Relaxed crystal structures

La3ZnAlS7 (P63), relaxed in HSE06:
{"group": "P6_3", "cell": {"a": 10.249, "c": 6.123}, "sites": [["La", "6c", 0.1381, 0.3755, 0], ["Zn", "2a", 0, 0, 0.0833], ["Al", "2b", "1/3", "2/3", 0.4192], ["S", "2b", "1/3", "2/3", 0.7831], ["S", "6c", 0.0937, 0.2496, 0.539], ["S", "6c", 0.1039, 0.5839, 0.2715]]}

La3BeScS7 (P63), relaxed in HSE06:
{"group": "P6_3", "cell": {"a": 10.212, "c": 6.116}, "sites": [["La", "6c", 0.1403, 0.3947, 0], ["Be", "2b", "1/3", "2/3", 0.4118], ["Sc", "2a", 0, 0, 0.2976], ["S", "2b", "1/3", "2/3", 0.76], ["S", "6c", 0.0823, 0.2288, 0.5498], ["S", "6c", 0.1145, 0.5945, 0.2814]]}

La3CdAlS7 (P63), relaxed in HSE06:
{"group": "P6_3", "cell": {"a": 10.232, "c": 6.195}, "sites": [["La", "6c", 0.1401, 0.3775, 0], ["Cd", "2a", 0, 0, 0.2846], ["Al", "2b", "1/3", "2/3", 0.4207], ["S", "2b", "1/3", "2/3", 0.7816], ["S", "6c", 0.0949, 0.2481, 0.5506], ["S", "6c", 0.1038, 0.5836, 0.2721]]}

La3MgAlS7 (P63), relaxed in HSE06:
{"group": "P6_3", "cell": {"a": 10.227, "c": 6.103}, "sites": [["La", "6c", 0.1389, 0.3758, 0], ["Mg", "2a", 0, 0, 0.2923], ["Al", "2b", "1/3", "2/3", 0.4201], ["S", "2b", "1/3", "2/3", 0.7842], ["S", "6c", 0.0883, 0.2341, 0.5493], ["S", "6c", 0.1033, 0.5844, 0.2731]]}

NaNd3GeS7 (P63), relaxed in HSE06:
{"group": "P6_3", "cell": {"a": 10.268, "c": 5.823}, "sites": [["Na", "2a", 0, 0, 0], ["Nd", "6c", 0.1265, 0.3602, 0.2692], ["Ge", "2b", "1/3", "2/3", 0.853], ["S", "2b", "1/3", "2/3", 0.4783], ["S", "6c", 0.0913, 0.2583, 0.748], ["S", "6c", 0.108, 0.5883, 0.0082]]}

La3MgAlS7 (P63), relaxed in HSEsol:
{"group": "P6_3", "cell": {"a": 10.156, "c": 5.995}, "sites": [["La", "6c", 0.138, 0.3751, 0], ["Mg", "2a", 0, 0, 0.2799], ["Al", "2b", "1/3", "2/3", 0.4195], ["S", "2b", "1/3", "2/3", 0.7875], ["S", "6c", 0.0876, 0.236, 0.5341], ["S", "6c", 0.1018, 0.5838, 0.2726]]}

CaLa3AlS7 (P63), relaxed in HSE06:
{"group": "P6_3", "cell": {"a": 10.31, "c": 6.248}, "sites": [["La", "6c", 0.1391, 0.3812, 0], ["Ca", "2a", 0, 0, 0.2999], ["Al", "2b", "1/3", "2/3", 0.4199], ["S", "2b", "1/3", "2/3", 0.7791], ["S", "6c", 0.0948, 0.2497, 0.5533], ["S", "6c", 0.1061, 0.5865, 0.2703]]}
